Relaxed structures: Im-3m Mo(110) on P-31m BaSb2O6(10-11)

6 cells of Mo(110) on 1 of BaSb2O6(10-11), with [1-1-1] along [1-210]; the film is strained by −2.6% and −4.4% in the plane and +2.4% along its normal. The learned potential PET-MAD placed the film on the substrate, for up to three pairs of terminations. DFT then relaxed up to 6 Å on each side of the interface, with the rest of the substrate held and the rest of the film rigid, and the same atoms of each slab alone.

The interface (6 Ba, 36 Mo, 36 O and 12 Sb atoms), relaxed in r2SCAN+rVV10:
90
Lattice="5.3134 0 0 -2.6567 7.3711 0 0 0 48" pbc="T T F"
O 0.386 1.651 7.19
O 1.589 4.401 7.227
Sb 0.043 3.341 7.902
O -0.993 5.062 7.935
Ba 2.535 0.346 8.223
O 3.631 2.744 8.737
Sb 2.652 4.484 8.888
O 2.048 6.346 9.342
O 1.058 3.458 9.573
O 1.651 0.095 10.737
O 3.307 4.647 10.775
Sb 2.656 6.458 11.258
O 4.298 0.771 11.594
Ba -0.042 3.263 11.939
O 1.021 5.729 12.16
Sb 2.657 0.045 12.475
O 2.042 1.878 12.974
O -1.636 6.394 12.992
O 3.271 0.127 14.373
O -1.021 2.982 14.355
Sb 2.657 1.96 14.872
O 1.636 3.647 15.187
Ba 2.657 6.124 15.471
O 1.021 1.231 15.755
Sb 0 2.917 16.07
O 3.678 1.896 16.586
O -0.615 4.751 16.569
O 0.615 3 17.968
O 1.636 5.854 17.95
Sb 0 4.833 18.466
O -1.021 6.519 18.782
Ba 2.657 1.626 19.066
O 3.678 4.104 19.349
Sb 2.657 5.79 19.665
O 4.699 0.252 20.163
O 1.021 4.768 20.181
O 1.636 1.356 21.545
O -2.042 5.872 21.563
Sb 0 0.334 22.061
O 4.313 2.031 22.4
Ba -0.06 4.552 22.795
O 1.051 7.009 23.014
Sb 2.655 1.328 23.253
O 1.062 0.232 23.741
O 2.03 3.148 23.705
O 3.147 1.42 25.194
O -1.241 4.314 25.328
Sb 2.446 3.236 25.67
O 1.4 4.907 25.797
Ba 2.512 7.332 26.016
O 0.744 2.48 26.38
Sb -0.109 4.203 27.003
O 3.247 3.191 27.53
O 3.01 6.134 28.223
Mo 3.563 2.056 29.397
Mo 2.638 4.472 29.397
Mo -0.917 6.983 29.498
Mo 0.916 2.042 29.587
Mo 0.115 4.507 29.64
Mo 1.687 7.017 29.568
Mo -0.016 0.834 31.746
Mo 2.648 0.842 31.802
Mo -0.913 3.295 31.753
Mo 1.774 3.277 31.773
Mo -1.778 5.747 31.766
Mo 0.896 5.768 31.781
Mo 0.87 2.08 34.076
Mo 3.534 2.066 34.067
Mo -0.007 4.524 34.071
Mo 2.652 4.532 34.069
Mo -0.893 6.99 34.069
Mo 1.765 6.984 34.077
Mo -0.008 0.843 36.351
Mo 2.649 0.843 36.351
Mo -0.894 3.3 36.351
Mo 1.763 3.3 36.351
Mo -1.779 5.756 36.351
Mo 0.878 5.756 36.351
Mo 0.881 2.072 38.625
Mo 3.538 2.072 38.625
Mo -0.004 4.529 38.625
Mo 2.652 4.529 38.625
Mo -0.89 6.986 38.625
Mo 1.767 6.986 38.625
Mo -0.004 0.839 40.845
Mo 2.653 0.839 40.845
Mo -0.89 3.296 40.845
Mo 1.767 3.296 40.845
Mo -1.775 5.753 40.845
Mo 0.881 5.753 40.845

The slab of P-31m BaSb2O6(10-11) alone (6 Ba, 36 O and 12 Sb atoms), relaxed in r2SCAN+rVV10:
54
Lattice="5.3134 0 0 -2.6567 7.3711 0 0 0 33.6" pbc="T T F"
O 0.386 1.651 6.719
O 1.589 4.401 6.756
Sb 0.043 3.341 7.431
O -0.993 5.062 7.463
Ba 2.535 0.346 7.751
O 3.631 2.744 8.266
Sb 2.652 4.484 8.417
O 2.048 6.346 8.871
O 1.058 3.458 9.102
O 1.651 0.095 10.266
O 3.307 4.647 10.304
Sb 2.656 6.458 10.787
O 4.298 0.771 11.123
Ba -0.042 3.263 11.468
O 1.021 5.729 11.689
Sb 2.657 0.045 12.004
O 2.042 1.878 12.503
O -1.636 6.394 12.521
O 3.271 0.127 13.902
O -1.021 2.982 13.884
Sb 2.657 1.96 14.401
O 1.636 3.647 14.716
Ba 2.657 6.124 15
O 1.021 1.231 15.283
Sb 0 2.917 15.599
O 3.678 1.896 16.115
O -0.615 4.751 16.098
O 0.615 3 17.497
O 1.636 5.854 17.479
Sb 0 4.833 17.995
O -1.021 6.519 18.311
Ba 2.657 1.626 18.595
O 3.678 4.104 18.878
Sb 2.657 5.79 19.194
O 4.699 0.252 19.692
O 1.021 4.768 19.71
O 1.636 1.356 21.074
O -2.042 5.872 21.091
Sb 0 0.334 21.59
O 4.286 2.015 21.91
Ba 0.045 4.484 22.119
O 1.017 6.98 22.472
Sb 2.656 1.286 22.804
O 1.009 0.277 23.32
O 2.002 3.092 23.292
O -1.055 4.276 24.479
O 3.253 1.393 24.721
Sb 2.66 3.259 25.169
O 1.684 4.994 25.321
Ba 0.117 0.04 25.838
O 1.001 2.68 26.13
Sb -0.042 4.391 26.144
O 3.733 3.327 26.819
O -0.401 6.069 26.858

The strained slab of Im-3m Mo(110) alone (36 Mo atoms), relaxed in r2SCAN+rVV10:
36
Lattice="5.3134 0 0 -2.6567 7.3711 0 0 0 25.6" pbc="T T F"
Mo 0.889 2.109 7.146
Mo 3.546 2.109 7.146
Mo 0.004 4.566 7.146
Mo 2.66 4.566 7.146
Mo -0.882 7.023 7.146
Mo 1.775 7.023 7.146
Mo 0.004 0.881 9.354
Mo 2.661 0.881 9.354
Mo -0.881 3.338 9.354
Mo 1.775 3.338 9.354
Mo -1.767 5.795 9.354
Mo 0.89 5.795 9.354
Mo 0.89 2.109 11.655
Mo 3.547 2.109 11.655
Mo 0.004 4.566 11.655
Mo 2.661 4.566 11.655
Mo -0.881 7.024 11.655
Mo 1.776 7.024 11.655
Mo 0.005 0.881 13.932
Mo 2.661 0.881 13.932
Mo -0.881 3.338 13.932
Mo 1.776 3.338 13.932
Mo -1.766 5.795 13.932
Mo 0.89 5.795 13.932
Mo 0.894 2.111 16.207
Mo 3.551 2.111 16.207
Mo 0.008 4.568 16.207
Mo 2.665 4.568 16.207
Mo -0.877 7.025 16.207
Mo 1.78 7.025 16.207
Mo 0.009 0.877 18.426
Mo 2.665 0.877 18.426
Mo -0.877 3.334 18.426
Mo 1.78 3.334 18.426
Mo -1.763 5.792 18.426
Mo 0.894 5.792 18.426
